Relaxed surfaces of Cs4CdAs14 (P21/c)

Miller indices refer to the conventional cell with roughly a = 10.6 Å, b = 16.8 Å, c = 14.4 Å, beta = 91.8°. A slab's termination, or an adsorbate's site, needn't be the most stable one. Unless it was free, the lattice is the bulk crystal's, which may come from another functional.

A (122) slab (168 As, 12 Cd and 48 Cs atoms), relaxed in r2SCAN+rVV10 with the first 170 atoms held:
228
Lattice="22.0363 0 0 9.8063 24.0859 0 0 0 35.371" pbc="T T F"
As 10.408 12.885 12.536
As 20.221 0.69 12.613
Cs 4.416 5.624 12.586
As 29.132 22.569 12.643
As 21.265 4.375 12.69
As 22.821 6.355 12.733
As 20.833 22.585 12.693
As 7.008 14.739 12.795
As 27.777 18.377 12.774
As 24.695 10.337 12.996
As 13.437 10.866 13.001
As 25.62 12.531 12.988
As 12.169 14.504 12.979
As 18.393 22.887 13.041
As 10.143 0.782 13.084
As 12.082 6.673 13.132
As 20.381 6.657 13.081
As 11.187 4.466 13.161
As 8.769 16.357 13.238
Cs 14.761 23.618 13.188
Cs 21.023 10.264 13.352
As 27.121 16.03 13.412
As 26.814 22.864 13.57
As 13.208 3.234 13.746
As 16.856 1.128 13.907
As 11.285 11.121 13.982
As 6.425 2.851 14.058
Cs 17.432 4.811 14.1
Cs 8.931 8.083 14.183
As 4.309 8.931 14.159
Cs 24.697 19.762 14.192
Cs 17.522 13.926 14.294
As 21.236 15.767 14.336
Cs 12.095 17.789 14.637
As 14 6.626 14.672
As 6.141 10.329 14.662
Cs 1.09 1.507 14.766
As 21.696 21.812 14.758
Cd 23.818 13.487 14.877
As 17.567 10.163 14.971
As 27.007 12.376 14.987
As 7.254 4.802 15.138
As 21.128 13.476 15.145
As 27.981 17.602 15.124
As 11.161 21.615 15.125
Cd 19.292 1.29 15.163
As 23.453 16.273 15.234
As 17.979 22.434 15.339
As 10.497 1.145 15.427
As 24.371 9.819 15.434
Cd 12.333 13.331 15.41
As 8.234 17.092 15.447
As 13.451 21.105 15.448
As 4.618 2.246 15.586
As 14.058 4.459 15.601
Cd 7.807 1.135 15.696
Cs 8.499 13.114 15.806
As 19.736 16.895 15.814
As 3.448 4.292 15.91
As 17.625 7.995 15.9
Cs 29.336 20.918 15.936
As 20.195 22.94 16.237
Cs 14.103 0.695 16.278
As 5.28 5.69 16.413
Cs 22.694 6.538 16.39
Cs 16.734 18.946 16.38
Cs 14.193 9.81 16.473
As 25.2 11.77 16.515
As 20.34 3.501 16.59
As 14.769 13.493 16.665
As 18.417 11.387 16.827
As 14.617 15.843 17.002
Cs 10.602 4.358 17.221
As 14.31 22.677 17.161
As 10.626 22.35 17.335
As 19.543 7.948 17.441
As 20.438 10.155 17.411
Cs 26.67 15.089 17.384
As 11.245 7.964 17.492
As 21.482 13.839 17.488
As 23.038 15.82 17.532
As 19.456 0.118 17.594
As 6.005 2.09 17.584
As 18.188 3.755 17.572
As 6.93 4.285 17.577
As 8.804 8.266 17.839
As 24.912 19.801 17.794
As 13.654 20.33 17.799
As 25.837 21.996 17.787
As 12.387 23.968 17.777
As 10.36 10.246 17.883
As 12.3 16.138 17.93
As 20.598 16.122 17.879
As 21.217 1.736 18.036
Cs 5.173 8.997 17.987
As 11.404 13.931 17.96
As 17.532 1.408 18.21
Cs 21.24 19.728 18.15
As 17.226 8.243 18.369
As 13.425 12.699 18.544
As 17.073 10.593 18.706
As 11.503 20.585 18.78
As 6.643 12.316 18.856
Cs 17.649 14.276 18.898
Cs 15.108 5.14 18.991
Cs 9.149 17.548 18.981
As 26.563 18.396 18.958
As 11.647 1.146 19.134
Cs 17.74 23.391 19.093
Cs 2.506 3.168 19.435
As 14.218 16.09 19.471
As 28.395 19.793 19.461
As 12.107 7.191 19.557
Cs 23.344 10.972 19.565
Cd 24.035 22.951 19.675
As 17.785 19.627 19.77
As 27.225 21.84 19.785
As 18.392 2.981 19.923
As 23.609 6.994 19.924
As 7.472 14.267 19.937
As 21.345 22.941 19.944
As 13.864 1.651 20.032
Cd 19.51 10.755 19.961
As 8.39 7.813 20.137
As 20.681 2.471 20.246
As 3.862 6.484 20.247
As 10.715 10.61 20.226
As 24.588 19.284 20.232
Cd 12.55 22.796 20.208
As 4.835 11.71 20.384
As 14.275 13.923 20.399
Cd 8.025 10.599 20.494
As 10.147 2.274 20.613
Cs 30.753 22.579 20.604
Cs 19.747 6.297 20.734
As 25.702 13.757 20.709
As 17.842 17.46 20.699
As 10.606 8.319 21.035
Cs 14.32 10.159 21.077
Cs 7.146 4.324 21.179
As 27.533 15.155 21.212
Cs 22.911 16.003 21.188
Cs 14.411 19.275 21.271
As 25.417 21.235 21.313
As 20.557 12.965 21.389
As 14.987 22.958 21.464
As 18.635 20.852 21.625
As 5.028 1.222 21.801
As 4.722 8.056 21.959
Cs 10.82 13.822 22.019
As 23.073 7.729 22.133
Cs 17.081 0.468 22.183
As 19.76 17.413 22.239
As 20.656 19.62 22.209
As 13.45 1.199 22.33
As 11.462 17.428 22.29
As 21.7 23.304 22.287
As 19.673 9.582 22.392
As 6.223 11.555 22.383
As 18.406 13.22 22.37
As 7.148 13.749 22.375
As 4.065 5.709 22.597
As 24.834 9.347 22.576
As 9.022 17.731 22.638
As 2.711 1.517 22.728
As 11.009 1.501 22.677
As 10.578 19.711 22.681
As 21.434 11.201 22.835
Cs 27.426 18.462 22.785
As 11.622 23.396 22.758
As 3.228 2.936 8.155
As 2.228 0.787 8.294
Cs 20.747 0.724 8.981
As 13.657 23.425 9.446
As 21.044 6.334 9.517
Cs 17.472 4.575 9.605
As 5.76 0.662 9.794
Cd 23.623 4.086 9.981
As 4.698 2.773 10.082
As 17.292 0.682 10.172
As 20.927 4.052 10.346
As 23.241 6.838 10.447
As 10.873 12.044 10.376
Cd 12.198 3.974 10.625
As 13.168 11.579 10.639
As 1.998 0.397 10.792
Cs 8.304 2.846 10.83
As 19.523 7.446 11.021
As 27.201 22.587 11.093
Cs 6.943 11.695 11.165
Cs 16.386 9.465 11.559
Cs 10.239 21.062 11.618
Cs 13.965 0.295 11.652
As 2.936 2.366 11.738
As 7.912 18.087 11.844
As 14.654 4.054 11.907
As 18.176 1.911 12.012
As 14.407 6.391 12.208
As 14.06 13.194 12.308
As 17.783 10.892 23.063
As 17.436 17.695 23.163
As 13.667 22.175 23.359
As 23.931 5.999 23.527
As 17.189 20.032 23.464
As 28.907 21.72 23.633
Cs 17.877 23.79 23.719
Cs 21.604 3.024 23.753
Cs 15.457 14.621 23.812
Cs 24.9 12.391 24.206
As 4.641 1.499 24.278
As 12.319 16.64 24.35
Cs 23.538 21.24 24.541
As 29.845 23.689 24.579
As 18.675 12.507 24.732
Cd 19.645 20.112 24.746
As 8.601 17.248 24.924
As 20.97 12.042 24.995
As 10.916 20.034 25.025
As 14.551 23.404 25.199
As 27.144 21.313 25.289
Cd 8.22 19.999 25.39
As 26.083 23.424 25.577
Cs 14.371 19.511 25.766
As 18.185 0.661 25.925
As 10.799 17.752 25.854
Cs 11.096 23.362 26.39
As 29.614 23.299 27.077
As 28.615 21.15 27.216

A (122) slab (168 As, 12 Cd and 48 Cs atoms), relaxed in r2SCAN+rVV10 with the first 170 atoms held:
228
Lattice="22.0363 0 0 9.8063 24.0859 0 0 0 35.371" pbc="T T F"
As 10.408 12.885 12.536
As 20.221 0.69 12.613
Cs 4.416 5.624 12.586
As 29.132 22.569 12.643
As 21.265 4.375 12.69
As 22.821 6.355 12.733
As 20.833 22.585 12.693
As 7.008 14.739 12.795
As 27.777 18.377 12.774
As 24.695 10.337 12.996
As 13.437 10.866 13.001
As 25.62 12.531 12.988
As 12.169 14.504 12.979
As 18.393 22.887 13.041
As 10.143 0.782 13.084
As 12.082 6.673 13.132
As 20.381 6.657 13.081
As 11.187 4.466 13.161
As 8.769 16.357 13.238
Cs 14.761 23.618 13.188
Cs 21.023 10.264 13.352
As 27.121 16.03 13.412
As 26.814 22.864 13.57
As 13.208 3.234 13.746
As 16.856 1.128 13.907
As 11.285 11.121 13.982
As 6.425 2.851 14.058
Cs 17.432 4.811 14.1
Cs 8.931 8.083 14.183
As 4.309 8.931 14.159
Cs 24.697 19.762 14.192
Cs 17.522 13.926 14.294
As 21.236 15.767 14.336
Cs 12.095 17.789 14.637
As 14 6.626 14.672
As 6.141 10.329 14.662
Cs 1.09 1.507 14.766
As 21.696 21.812 14.758
Cd 23.818 13.487 14.877
As 17.567 10.163 14.971
As 27.007 12.376 14.987
As 7.254 4.802 15.138
As 21.128 13.476 15.145
As 27.981 17.602 15.124
As 11.161 21.615 15.125
Cd 19.292 1.29 15.163
As 23.453 16.273 15.234
As 17.979 22.434 15.339
As 10.497 1.145 15.427
As 24.371 9.819 15.434
Cd 12.333 13.331 15.41
As 8.234 17.092 15.447
As 13.451 21.105 15.448
As 4.618 2.246 15.586
As 14.058 4.459 15.601
Cd 7.807 1.135 15.696
Cs 8.499 13.114 15.806
As 19.736 16.895 15.814
As 3.448 4.292 15.91
As 17.625 7.995 15.9
Cs 29.336 20.918 15.936
As 20.195 22.94 16.237
Cs 14.103 0.695 16.278
As 5.28 5.69 16.413
Cs 22.694 6.538 16.39
Cs 16.734 18.946 16.38
Cs 14.193 9.81 16.473
As 25.2 11.77 16.515
As 20.34 3.501 16.59
As 14.769 13.493 16.665
As 18.417 11.387 16.827
As 14.617 15.843 17.002
Cs 10.602 4.358 17.221
As 14.31 22.677 17.161
As 10.626 22.35 17.335
As 19.543 7.948 17.441
As 20.438 10.155 17.411
Cs 26.67 15.089 17.384
As 11.245 7.964 17.492
As 21.482 13.839 17.488
As 23.038 15.82 17.532
As 19.456 0.118 17.594
As 6.005 2.09 17.584
As 18.188 3.755 17.572
As 6.93 4.285 17.577
As 8.804 8.266 17.839
As 24.912 19.801 17.794
As 13.654 20.33 17.799
As 25.837 21.996 17.787
As 12.387 23.968 17.777
As 10.36 10.246 17.883
As 12.3 16.138 17.93
As 20.598 16.122 17.879
As 21.217 1.736 18.036
Cs 5.173 8.997 17.987
As 11.404 13.931 17.96
As 17.532 1.408 18.21
Cs 21.24 19.728 18.15
As 17.226 8.243 18.369
As 13.425 12.699 18.544
As 17.073 10.593 18.706
As 11.503 20.585 18.78
As 6.643 12.316 18.856
Cs 17.649 14.276 18.898
Cs 15.108 5.14 18.991
Cs 9.149 17.548 18.981
As 26.563 18.396 18.958
As 11.647 1.146 19.134
Cs 17.74 23.391 19.093
Cs 2.506 3.168 19.435
As 14.218 16.09 19.471
As 28.395 19.793 19.461
As 12.107 7.191 19.557
Cs 23.344 10.972 19.565
Cd 24.035 22.951 19.675
As 17.785 19.627 19.77
As 27.225 21.84 19.785
As 18.392 2.981 19.923
As 23.609 6.994 19.924
As 7.472 14.267 19.937
As 21.345 22.941 19.944
As 13.864 1.651 20.032
Cd 19.51 10.755 19.961
As 8.39 7.813 20.137
As 20.681 2.471 20.246
As 3.862 6.484 20.247
As 10.715 10.61 20.226
As 24.588 19.284 20.232
Cd 12.55 22.796 20.208
As 4.835 11.71 20.384
As 14.275 13.923 20.399
Cd 8.025 10.599 20.494
As 10.147 2.274 20.613
Cs 30.753 22.579 20.604
Cs 19.747 6.297 20.734
As 25.702 13.757 20.709
As 17.842 17.46 20.699
As 10.606 8.319 21.035
Cs 14.32 10.159 21.077
Cs 7.146 4.324 21.179
As 27.533 15.155 21.212
Cs 22.911 16.003 21.188
Cs 14.411 19.275 21.271
As 25.417 21.235 21.313
As 20.557 12.965 21.389
As 14.987 22.958 21.464
As 18.635 20.852 21.625
As 5.028 1.222 21.801
As 4.722 8.056 21.959
Cs 10.82 13.822 22.019
As 23.073 7.729 22.133
Cs 17.081 0.468 22.183
As 19.76 17.413 22.239
As 20.656 19.62 22.209
As 13.45 1.199 22.33
As 11.462 17.428 22.29
As 21.7 23.304 22.287
As 19.673 9.582 22.392
As 6.223 11.555 22.383
As 18.406 13.22 22.37
As 7.148 13.749 22.375
As 4.065 5.709 22.597
As 24.834 9.347 22.576
As 9.022 17.731 22.638
As 2.711 1.517 22.728
As 11.009 1.501 22.677
As 10.578 19.711 22.681
As 21.434 11.201 22.835
Cs 27.426 18.462 22.785
As 11.622 23.396 22.758
As 3.232 2.948 8.159
As 2.224 0.802 8.297
Cs 20.739 0.721 8.983
As 13.649 23.434 9.447
As 21.043 6.334 9.517
Cs 17.464 4.572 9.606
As 5.757 0.662 9.796
Cd 23.624 4.095 9.984
As 4.703 2.777 10.087
As 17.29 0.684 10.173
As 20.925 4.052 10.345
As 23.239 6.842 10.447
As 10.881 12.044 10.375
Cd 12.192 3.958 10.615
As 13.177 11.577 10.639
As 1.994 0.41 10.794
Cs 8.311 2.845 10.828
As 19.522 7.445 11.022
As 27.202 22.588 11.093
Cs 6.903 11.696 11.173
Cs 13.963 0.3 11.65
Cs 16.39 9.449 11.564
Cs 10.253 21.096 11.612
As 2.938 2.375 11.741
As 14.651 4.053 11.908
As 7.941 18.154 11.903
As 18.176 1.912 12.012
As 14.405 6.388 12.207
As 14.061 13.193 12.312
As 17.781 10.893 23.059
As 17.437 17.698 23.164
As 13.667 22.174 23.359
As 23.902 5.931 23.468
As 17.192 20.033 23.463
As 28.904 21.711 23.63
Cs 17.88 23.786 23.721
Cs 21.59 2.99 23.759
Cs 15.452 14.637 23.807
Cs 24.939 12.39 24.198
As 4.641 1.498 24.278
As 12.32 16.641 24.349
Cs 23.532 21.241 24.543
As 29.848 23.676 24.577
As 18.666 12.509 24.732
Cd 19.651 20.128 24.756
As 8.603 17.244 24.924
As 20.962 12.042 24.996
As 10.917 20.034 25.025
As 14.553 23.402 25.198
As 27.14 21.309 25.284
Cd 8.219 19.991 25.387
As 26.086 23.424 25.575
Cs 14.378 19.514 25.765
As 18.193 0.652 25.924
As 10.8 17.752 25.854
Cs 11.104 23.365 26.388
As 29.619 23.284 27.074
As 28.61 21.138 27.212
